Relaxed structures from a DFT study of these cases:
- bis(ethylcyclopentadienyl)ruthenium adsorbed on a full inhibitor layer of pyridine (bound by pyridine → C5H4N* + ½ H2; 4.7 per nm²) on bare W(110)
- the reaction Ru(EtCp)2 → C14H17Ru* + H* (by C-H scission; Ru(EtCp)2 = bis(ethylcyclopentadienyl)ruthenium) at a full inhibitor layer of pyridine (bound by pyridine → C5H4N* + ½ H2; 4.7 per nm²) on bare W(110)
- the reaction [C5H4N]* + Ru(EtCp)2 → EtCp* + [C5H4N]Ru(EtCp)* (Ru(EtCp)2 = bis(ethylcyclopentadienyl)ruthenium) at a full inhibitor layer of pyridine (bound by pyridine → C5H4N* + ½ H2; 4.7 per nm²) on bare W(110)
- the reaction Ru(EtCp)2 → Ru(EtCp)* + EtCp* (Ru(EtCp)2 = bis(ethylcyclopentadienyl)ruthenium) at a full inhibitor layer of pyridine (bound by pyridine → C5H4N* + ½ H2; 4.7 per nm²) on bare W(110)
- bis(ethylcyclopentadienyl)ruthenium adsorbed on a full inhibitor layer of pyridine (bound by pyridine → C5H4N* + ½ H2; 4.7 per nm²), less one molecule per cell, on bare W(110)
- the reaction Ru(EtCp)2 → C14H17Ru* + H* (by C-H scission; Ru(EtCp)2 = bis(ethylcyclopentadienyl)ruthenium) at a full inhibitor layer of pyridine (bound by pyridine → C5H4N* + ½ H2; 4.7 per nm²), less one molecule per cell, on bare W(110)
- the reaction Ru(EtCp)2 → Ru(EtCp)* + EtCp* (Ru(EtCp)2 = bis(ethylcyclopentadienyl)ruthenium) at a full inhibitor layer of pyridine (bound by pyridine → C5H4N* + ½ H2; 4.7 per nm²), less one molecule per cell, on bare W(110)
- the reaction [C5H4N]* + Ru(EtCp)2 → EtCp* + [C5H4N]Ru(EtCp)* (Ru(EtCp)2 = bis(ethylcyclopentadienyl)ruthenium) at a full inhibitor layer of pyridine (bound by pyridine → C5H4N* + ½ H2; 4.7 per nm²), less one molecule per cell, on bare W(110)

They can include metastable forms and reference structures, such as a clean host or a free molecule. Learned potentials proposed many of the starting structures, and made any amorphous part.

A slab (C44H42N6RuW84), relaxed in r2SCAN+rVV10 with the first 42 atoms held:
177
Lattice="12.9382 0 0 -5.9863 11.47 0 0 0 30" pbc="T T F"
W 3.862 0.273 6
W 11.586 0.819 6
W 6.373 1.365 6
W 1.159 1.912 6
W 8.883 2.458 6
W 3.669 3.004 6
W -1.545 3.55 6
W 6.179 4.096 6
W 0.965 4.643 6
W 8.69 5.189 6
W 3.476 5.735 6
W -1.738 6.281 6
W 5.986 6.827 6
W 0.772 7.374 6
W 8.497 7.92 6
W 3.283 8.466 6
W -1.931 9.012 6
W 5.793 9.558 6
W 0.579 10.104 6
W -4.635 10.651 6
W 3.09 11.197 6
W 0 0 8.235
W 7.724 0.546 8.235
W 2.51 1.092 8.235
W 10.235 1.639 8.235
W 5.021 2.185 8.235
W -0.193 2.731 8.235
W 7.531 3.277 8.235
W 2.317 3.823 8.235
W 10.042 4.37 8.235
W 4.828 4.916 8.235
W -0.386 5.462 8.235
W 7.338 6.008 8.235
W 2.124 6.554 8.235
W -3.09 7.101 8.235
W 4.635 7.647 8.235
W -0.579 8.193 8.235
W 7.145 8.739 8.235
W 1.931 9.285 8.235
W -3.283 9.832 8.235
W 4.441 10.378 8.235
W -0.772 10.924 8.235
W -1.719 6.275 10.442
W 0.752 7.38 10.428
W 3.868 0.287 10.499
W 11.585 0.818 10.485
W 6.383 1.384 10.487
W 1.143 1.893 10.464
W 8.887 2.439 10.474
W 3.653 3.029 10.481
W -1.555 3.55 10.46
W 6.163 4.111 10.471
W 0.97 4.608 10.456
W 8.705 5.208 10.503
W 3.465 5.747 10.459
W 5.972 6.817 10.511
W 8.499 7.916 10.492
W 3.283 8.465 10.474
W -1.934 9.001 10.5
W 5.811 9.564 10.463
W 0.596 10.109 10.459
W -4.613 10.634 10.469
W 3.103 11.182 10.456
W 10.235 1.649 12.594
W 2.297 3.825 12.589
W 10.088 4.362 12.628
W -0.377 5.427 12.601
W 2.063 6.6 12.577
W 4.597 7.635 12.629
W -0.587 8.175 12.645
W 7.174 8.759 12.642
W 1.901 9.338 12.627
W 2.495 1.109 12.699
W 5 2.191 12.675
W -0.157 2.721 12.731
W 7.595 3.386 12.665
W 7.297 6.029 12.712
W -3.262 9.867 12.682
W 4.435 10.334 12.656
W -0.754 10.853 12.694
W 6.96 11.421 12.698
W 7.622 0.589 12.78
W -3.094 7.154 12.812
W 4.847 4.859 12.871
N 2.913 5.222 14.201
C 3.527 6.535 14.238
C 2.698 10.633 14.249
N 9.557 0.315 14.256
C 6.887 1.912 14.326
N -2.05 5.633 14.258
C -1.129 6.741 14.26
N 7.404 7.478 14.434
C 8.782 7.592 14.607
Ru 4.192 0.408 14.677
C -0.023 0.699 14.723
N 5.485 2.004 14.658
N -0.059 2.07 14.804
C 7.687 3.015 14.827
C 4.926 3.283 14.832
C 7.14 4.342 14.888
C 5.688 4.489 14.984
H 8.675 2.805 15.206
H 5.507 7.447 15.225
H 3.946 3.232 15.274
H 1.952 3.694 15.26
H 10.564 1.72 15.429
H 9.793 4.28 15.419
C 2.37 4.689 15.376
H 7.746 5.107 15.365
C 9.904 0.863 15.486
C -2.381 5.043 15.478
C -0.453 6.988 15.503
C 3.416 7.218 15.499
C 6.542 7.537 15.49
H 0.343 7.723 15.478
H 3.771 8.241 15.527
H 1.591 9.299 15.522
C 2.267 10.145 15.527
H 5.301 5.204 15.704
H -3.997 10.242 15.715
H -1.475 9.223 15.753
H -0.134 3.783 15.946
H 6.734 10.368 15.874
C 6.774 11.45 15.921
C -0.143 2.703 15.984
C -3.714 7.699 15.951
C -3.108 10.748 16.048
H -2.659 7.755 16.149
C -1.783 10.193 16.095
C 2.347 5.35 16.555
C -1.778 5.364 16.647
C 2.872 6.666 16.62
C 9.459 0.387 16.674
C 2.92 0.567 16.675
C -0.741 6.331 16.666
C 2.638 10.714 16.707
C -0.937 11.172 16.66
H 2.087 1.233 16.822
C 6.965 7.653 16.78
H 0.131 11.096 16.792
C 4.248 0.833 17.039
C 8.354 7.716 17.012
C -0.293 0.627 17.143
C -0.255 2.02 17.184
H 5.73 2.327 17.329
H 1.876 4.902 17.422
H 2.78 7.234 17.537
H 9.773 0.884 17.582
H 4.082 2.878 17.616
H -2.063 4.859 17.562
H -0.202 6.54 17.583
H 6.242 7.677 17.585
H 2.281 10.314 17.649
C 4.765 2.035 17.756
H 8.741 7.773 18.023
H 12.54 0.051 18.057
H -0.312 2.578 18.111
H -2.444 9.049 18.503
H -0.066 9.611 19.052
C 4.936 1.754 19.253
H 5.6 0.904 19.418
C -2.162 9.413 19.493
H -2.345 10.489 19.512
H 3.976 1.522 19.717
C 0.939 7.089 19.709
H 1.851 7.672 19.674
H 5.358 2.623 19.76
H 1.669 4.999 19.839
C 0.843 5.698 19.8
C -0.375 7.632 19.772
C -0.702 9.09 19.782
C -0.539 5.362 19.918
C -1.279 6.548 19.896
H -0.938 4.363 20.044
H -2.354 6.626 19.985
H -2.819 8.946 20.23
H -0.429 9.522 20.756
